Relaxed structures from a DFT study of Ni on Sc's site at the superlattice intrinsic stacking fault on (111) in Al3Sc (Pm-3m)

They can include metastable forms and reference structures, such as a clean host or a free molecule. Learned potentials proposed many of the starting structures, and made any amorphous part.

A guest at one site (Al90NiSc29), relaxed in r2SCAN:
120
Lattice="8.6692 -5.0052 0 0 10.0104 0 -2.8897 -1.6684 23.5511" pbc="T T T"
Sc 5.782 -3.356 1.194
Al 4.337 -0.851 1.203
Al 7.228 -0.851 1.204
Al 1.447 -0.84 1.208
Al 0.001 1.659 1.203
Sc 2.893 1.66 1.207
Al 5.783 1.651 1.202
Al 1.449 4.163 1.206
Al 4.34 4.163 1.181
Al 7.226 4.163 1.181
Sc 0.004 6.664 1.209
Al 2.896 6.666 1.202
Sc 5.782 3.334 3.542
Al 7.229 -4.176 3.564
Sc 2.892 -1.673 3.564
Al 5.782 -1.673 3.567
Al 1.447 0.83 3.57
Al 4.339 0.827 3.568
Al 7.226 0.828 3.568
Sc 0.003 3.333 3.564
Al 2.893 3.337 3.566
Al 1.451 5.834 3.571
Al 4.338 5.835 3.565
Al 0.002 8.343 3.566
Al 4.336 -2.499 5.929
Al 7.229 -2.5 5.929
Sc 0.002 0.003 5.944
Al 2.892 -0.001 5.93
Sc 5.782 0.002 5.943
Al 1.445 2.505 5.93
Al 4.338 2.506 5.924
Al 7.226 2.506 5.928
Al 0.004 5.006 5.932
Sc 2.892 5.007 5.944
Al 5.782 5.006 5.926
Al 1.449 7.512 5.931
Sc 5.784 -3.328 8.294
Al 1.456 -0.83 8.284
Al 4.331 -0.83 8.286
Al 7.236 -0.829 8.286
Al 0.004 1.686 8.285
Sc 2.895 1.678 8.294
Al 5.785 1.686 8.285
Al 1.441 4.175 8.288
Al 4.347 4.177 8.285
Al 7.22 4.175 8.287
Sc 0.004 6.683 8.296
Al 2.894 6.69 8.284
Al 7.301 -4.2 10.635
Sc 2.894 -1.655 10.646
Al 5.78 -1.571 10.635
Al 1.384 0.81 10.641
Al 4.402 0.809 10.639
Al 7.154 0.807 10.636
Al 2.893 3.425 10.638
Al 1.52 5.81 10.636
Al 4.266 5.81 10.635
Al 0.004 8.44 10.635
Sc 0.002 3.352 10.651
Sc 5.784 3.351 10.651
Al 2.892 -3.392 12.983
Sc 5.784 -3.32 12.964
Al -1.371 -0.776 12.978
Al 1.383 -0.777 12.988
Al 4.401 -0.778 12.987
Al 0.006 1.602 12.986
Al 5.778 1.602 12.986
Sc 2.891 1.686 12.996
Al -1.516 4.23 12.981
Al 1.517 4.231 12.981
Al 4.266 4.231 12.982
Sc -0.001 6.692 12.964
Al 4.345 -4.144 15.323
Al 0.002 -1.659 15.333
Al 5.777 -1.659 15.333
Sc 2.89 -1.642 15.342
Al -1.449 0.86 15.329
Sc -0.003 3.361 15.313
Al 2.89 3.357 15.341
Sc 5.783 3.361 15.314
Al -1.438 5.867 15.327
Al 1.437 5.866 15.325
Al 1.453 0.862 15.356
Al 4.328 0.861 15.358
Al 5.771 -4.983 17.682
Al 1.44 -2.472 17.695
Al 4.343 -2.471 17.694
Sc -0.028 -0.001 17.661
Sc 5.812 0 17.663
Al -1.424 2.507 17.686
Al 1.486 2.516 17.733
Al 4.297 2.516 17.736
Al 0.013 5.027 17.682
Sc 2.892 5.059 17.652
Al -1.462 7.512 17.685
Al 2.892 0.096 17.812
Al 2.894 -3.344 20.032
Sc 5.801 -3.329 20.042
Al -1.443 -0.827 20.039
Al 1.442 -0.838 20.042
Al 4.347 -0.841 20.043
Al 0.148 1.67 20.037
Al 5.639 1.668 20.04
Al 1.493 4.129 20.022
Al 4.293 4.131 20.022
Al -1.441 4.18 20.04
Sc -0.014 6.68 20.042
Ni 2.899 1.029 20.477
Al 2.896 3.249 22.272
Al 4.337 -4.196 22.383
Al 0.007 -1.683 22.399
Sc 2.894 -1.708 22.399
Al 5.78 -1.681 22.398
Al -1.424 0.836 22.385
Al 1.448 0.826 22.393
Al 4.343 0.827 22.395
Sc -0.019 3.35 22.397
Sc 5.808 3.351 22.398
Al -1.457 5.842 22.386
Al 1.452 5.812 22.382

A guest at one site (Al90NiSc29), relaxed in r2SCAN:
120
Lattice="8.6692 -5.0052 0 0 10.0104 0 -2.8897 -1.6684 23.5511" pbc="T T T"
Al 7.311 4.223 1.077
Sc 5.766 -3.31 1.212
Al 1.438 -0.788 1.157
Al 4.348 -0.814 1.206
Al 7.243 -0.849 1.203
Al 0.035 1.642 1.157
Sc 2.936 1.697 1.228
Al 5.811 1.686 1.195
Al 1.467 4.176 1.206
Al 4.364 4.192 1.195
Sc 0.015 6.652 1.212
Al 2.884 6.7 1.203
Al 7.246 -4.157 3.542
Sc 5.803 3.353 3.55
Al 0.021 8.357 3.542
Sc 2.912 -1.655 3.572
Al 5.802 -1.654 3.566
Al 1.468 0.849 3.559
Al 4.358 0.847 3.574
Al 7.238 0.848 3.561
Sc 0.021 3.352 3.572
Al 2.911 3.354 3.574
Al 4.351 5.847 3.561
Al 1.467 5.855 3.566
Al 4.348 -2.492 5.933
Al 7.24 -2.493 5.927
Sc 0.015 0.011 5.917
Al 2.906 0.012 5.93
Sc 5.796 0.009 5.941
Al 1.462 2.514 5.93
Al 4.357 2.517 5.929
Al 7.238 2.514 5.923
Al 0.014 5.014 5.933
Sc 2.904 5.018 5.941
Al 5.795 5.014 5.923
Al 1.459 7.52 5.927
Sc 5.792 -3.328 8.291
Al 1.463 -0.829 8.28
Al 4.338 -0.829 8.289
Al 7.245 -0.829 8.286
Al 0.012 1.684 8.28
Sc 2.904 1.679 8.296
Al 5.792 1.687 8.283
Al 1.449 4.175 8.289
Al 4.355 4.175 8.283
Al 7.228 4.175 8.279
Sc 0.012 6.683 8.291
Al 2.902 6.692 8.286
Al 7.299 -4.208 10.629
Al 5.784 -1.581 10.629
Al 1.377 0.797 10.63
Al 4.412 0.798 10.63
Al 7.159 0.799 10.629
Sc 5.786 3.343 10.646
Al 2.896 3.425 10.63
Al 1.521 5.803 10.629
Al 4.27 5.804 10.629
Al 0.004 8.428 10.629
Sc 2.893 -1.663 10.655
Sc 0.005 3.34 10.655
Al 2.89 -3.42 12.981
Sc 5.778 -3.333 12.958
Al -1.384 -0.797 12.986
Al 1.37 -0.793 12.983
Al 4.404 -0.789 12.979
Al -0.003 1.586 12.983
Al 5.779 1.596 12.984
Sc 2.885 1.668 12.958
Al -1.518 4.216 12.981
Al 1.517 4.212 12.979
Al 4.27 4.209 12.984
Sc 0 6.674 12.958
Al 4.337 -4.169 15.325
Al -0.01 -1.679 15.33
Sc 2.879 -1.673 15.32
Al 5.771 -1.68 15.323
Al -1.461 0.834 15.33
Al 1.44 0.833 15.325
Al 4.318 0.836 15.326
Sc -0.011 3.333 15.32
Al 2.881 3.324 15.326
Sc 5.771 3.334 15.349
Al -1.444 5.843 15.325
Al 1.429 5.841 15.323
Al 5.769 -5.009 17.705
Al 1.429 -2.505 17.687
Al 4.326 -2.509 17.681
Sc -0.021 -0.01 17.683
Al 2.871 -0.007 17.682
Sc 5.768 -0.006 17.666
Al -1.457 2.493 17.687
Al 1.428 2.493 17.682
Al 4.315 2.493 17.684
Al -0.011 5.004 17.681
Sc 2.877 5.002 17.666
Al -1.455 7.504 17.705
Sc 5.777 -3.31 20.043
Al 4.319 -0.838 20.04
Sc 2.852 1.649 20.038
Al 5.768 1.656 20.031
Al 1.432 4.163 20.04
Al 4.317 4.171 20.031
Sc 0.02 6.661 20.043
Al 2.898 -3.352 20.052
Al 1.416 -0.844 20.057
Al -0.025 1.651 20.057
Al -1.456 4.189 20.052
Al -1.531 -0.882 20.168
Ni 5.238 3.026 21.921
Al 4.409 -4.294 22.4
Al -0.057 -1.654 22.421
Sc 2.906 -1.678 22.399
Al 5.788 -1.666 22.398
Al -1.463 0.78 22.421
Al 1.442 0.835 22.406
Al 4.337 0.835 22.394
Al 2.89 3.341 22.394
Sc -0.002 3.359 22.399
Al 1.45 5.848 22.398
Al -1.516 5.969 22.4
